Relaxed structures from a DFT study of these cases:
- an O vacancy near the interface of amorphous SiO2 on amorphous InGaZnO4 (model 2)
- an O vacancy with added H near the interface of amorphous SiO2 on amorphous InGaZnO4 (model 2)

They can include metastable forms and reference structures, such as a clean host or a free molecule. Learned potentials proposed many of the starting structures, and made any amorphous part.

A periodic cell (Ga20HIn20O149Si35Zn20, charge -1), relaxed in HSE06:
245
Lattice="11 0 0 0 11 0 0 0 26.7144" pbc="T T T"
O 6.94 1.404 0.087
In 8.354 5.697 0.074
In 10.995 9.035 0.08
O 3.518 9.066 0.099
Zn 9.005 1.137 0.201
O 7.226 3.899 0.517
Zn 10.695 3.504 0.633
O 6.738 6.886 0.738
O 6.804 9.451 0.908
Zn 5.883 0.126 0.965
O 9.743 10.544 0.977
Ga 2.542 10.534 1.113
Zn 2.673 7.575 1.225
O 9.763 7.837 1.321
O 9.47 2.378 1.728
O 3.98 6.277 1.71
O 4.227 0.018 1.801
Zn 2.318 2.583 1.764
O 1.461 9.177 1.803
O 0.964 4.067 2.034
O 9.047 5.32 2.065
O 1.624 0.86 2.153
In 8.507 9.227 2.271
Zn 10.54 0.758 2.438
Zn 10.709 6.544 2.358
In 7.892 3.427 2.598
In 5.739 6.678 2.601
O 3.54 3.373 2.947
O 1.503 6.844 2.933
In 2.869 5.284 3.217
O 6.592 2.01 3.367
O 7.473 7.649 3.455
Ga 4.55 10.277 3.491
O 8.923 10.821 3.53
O 6.746 5.079 3.642
Ga 1.631 8.597 3.642
O 3.525 8.773 3.727
Ga 8.488 5.979 3.818
O 6.348 10.199 3.775
In 0.089 3.65 3.87
Zn 4.798 2.415 4.021
O 0.143 1.659 4.221
Zn 1.895 0.829 4.275
Ga 7.35 0.672 4.422
O 9.132 4.059 4.379
O 4.442 6.284 4.434
O 10.073 6.704 4.403
O 3.845 0.643 4.507
O 0.906 10.019 4.616
Zn 10.076 0.117 5.148
O 1.566 4.673 5.092
Zn 6.876 8.689 5.126
Ga 5.734 5.158 5.333
Ga 3.708 7.734 5.474
O 1.782 7.802 5.546
O 8.605 1.35 5.644
O 4.565 3.67 5.592
O 5.018 9.03 5.981
Ga 2.775 3.64 6.15
In 0.247 6.362 6.116
O 6.63 6.738 6.144
O 8.3 9.577 6.111
O 6.151 0.977 6.259
O 2.341 1.833 6.286
In 9.001 3.252 6.396
O 7.035 4.235 6.418
In 4.29 0.089 6.532
Ga 1.085 9.503 6.47
O 10.99 10.998 6.922
O 9.535 5.323 7.105
O 3.94 6.712 7.062
Zn 7.836 0.395 7.287
Zn 6.138 2.703 7.287
Ga 7.722 5.804 7.333
O 2.683 9.902 7.28
Ga 0.875 1.517 7.418
O 10.85 3.033 7.39
Zn 5.544 7.763 7.508
O 10.866 8.348 7.458
Ga 9.044 8.847 7.584
O 2.808 4.135 7.906
O 8.034 2.286 8.138
O 1.044 6.119 8.198
Ga 2.943 5.966 8.384
O 8.203 7.41 8.358
O 4.389 0.633 8.611
Zn 10.907 4.553 8.602
O 8.366 10.133 8.791
Zn 3.311 2.531 8.901
O 5.388 3.079 9.027
O 1.623 1.489 9.103
O 7.153 5.282 9.08
O 5.411 8.761 9.074
Ga 0.639 7.833 9.246
In 3.531 9.717 9.186
O 2.547 7.765 9.59
Ga 8.584 2.72 9.815
O 4.121 5.761 9.846
Ga 8.678 6.206 9.83
Ga 5.62 4.67 9.927
Zn 9.827 10.592 10.021
O 9.468 4.411 10.146
O 0.485 9.586 10.068
O 9.932 1.527 10.207
O 10.295 7.097 10.257
In 7.035 8.997 10.287
In 5.256 1.352 10.427
Ga 0.662 2.014 10.551
O 3.687 2.657 10.885
O 1.028 3.803 10.934
O 7.34 2.174 11.11
O 3.468 10.581 11.076
Ga 3.647 7.091 11.164
O 7.846 7.165 11.19
O 6.089 10.647 11.327
O 8.72 9.764 11.534
Ga 2.728 3.914 11.714
O 5.895 4.766 11.757
In 1.551 10.126 11.764
Zn 10.562 4.699 11.927
O 5.249 7.863 11.901
O 0.888 1.108 12.126
In 9.632 7.967 12.249
O 2.953 5.693 12.284
O 2.672 8.282 12.328
In 7.65 0.437 12.411
Zn 6.872 3.396 12.678
In 4.386 9.654 12.749
In 6.654 6.439 12.765
O 10.745 6.328 12.868
Zn 1.417 7.088 13.227
O 0.274 9.071 13.335
O 6.188 1.815 13.501
O 2.59 3.438 13.495
O 10.309 3.444 13.629
O 8.042 4.72 13.56
O 8.139 7.59 13.843
O 2.392 10.53 13.818
O 8.918 0.701 13.908
In 0.946 2.119 13.904
O 5.527 10.468 14.227
In 3.423 5.125 14.3
O 5.262 6.222 14.421
Si 1.102 9.882 14.503
Si 9.134 4.067 14.583
Si 5.595 0.982 14.763
O 0.12 0.076 15.034
O 4.16 1.581 15.235
O 2.157 6.536 15.174
Si 9.487 10.978 15.191
Si 8.161 8.096 15.374
O 8.953 9.484 15.393
O 8.265 3.009 15.459
O 4.036 8.254 15.617
Si 5.293 7.238 15.708
O 1.624 2.422 15.767
O 9.817 4.979 15.756
O 6.602 8.127 15.837
O 1.432 8.953 15.776
O 6.566 1.129 16.071
Si 3.152 2.415 16.149
Si 2.53 7.829 16.096
O 3.805 4.009 16.19
O 9.146 0.779 16.547
Si 7.942 1.846 16.52
O 8.873 7.215 16.507
O 5.069 6.213 16.947
Si 9.346 5.793 17.07
Si 4.584 4.762 17.448
O 3.207 1.952 17.688
O 2.602 7.718 17.709
O 5.819 3.875 17.894
O 8.13 5.069 17.858
O 7.898 2.431 18.029
O 10.5 6.048 18.164
O 0.838 0.706 18.34
Si 7.315 3.847 18.512
O 3.583 4.962 18.67
Si 2.034 1.751 18.771
Si 3.721 8.147 18.848
O 1.396 3.157 19.236
O 9.919 9.698 19.211
O 3.557 9.654 19.405
Si 0.017 10.883 19.483
Si 10.883 6.378 19.708
H 1.173 7.039 19.716
O 2.839 1.114 20.023
O 7.276 3.946 20.117
O 3.485 7.147 20.116
Si 3.694 5.547 20.184
O 10.216 1.011 20.35
O 1.185 10.138 20.349
O 9.821 7.377 20.443
O 10.993 4.963 20.522
Si 2.736 10.566 20.457
Si 9.392 8.923 20.581
Si 1.228 3.921 20.653
O 5.157 5.32 20.775
O 7.804 8.993 20.948
O 2.557 4.786 21.02
Si 6.415 4.513 21.369
Si 9.555 0.505 21.744
O 7.93 0.487 21.756
O 1.065 2.794 21.789
O 9.979 9.899 21.79
O 3.251 10.475 21.958
O 5.819 3.288 22.23
O 7.299 5.51 22.247
O 5.741 9.922 22.24
Si 7.337 10.007 22.159
O 10.11 1.449 22.918
Si 4.478 10.605 22.98
Si 0.504 2.239 23.185
O 4.921 1.106 23.348
O 9.586 4.997 23.398
O 8.8 7.41 23.36
Si 8.233 5.893 23.512
Si 5.295 2.645 23.596
O 7.926 9.767 23.655
O 1.427 1.225 24.051
O 3.929 3.341 24.167
O 0.443 3.481 24.187
O 0.921 5.996 24.278
O 3.989 9.887 24.323
Si 8.892 8.668 24.376
Si 10.752 4.89 24.488
O 6.45 2.841 24.722
O 3.201 7.363 24.761
O 10.334 9.138 24.843
O 7.524 5.652 24.908
Si 4.015 8.647 25.35
Si 2.052 6.385 25.37
O 5.584 8.27 25.465
Si 1.215 1.283 25.673
Si 3.455 3.529 25.701
O 8.156 8.215 25.768
O 2.776 4.98 25.875
O 10.204 4.889 26.029
O 10.786 1.838 26.172
O 2.366 2.396 26.254
Si 6.351 2.876 26.347
O 1.547 10.828 26.269
Si 6.752 8.229 26.549
O 4.754 3.172 26.636
O 1.317 7.153 26.578
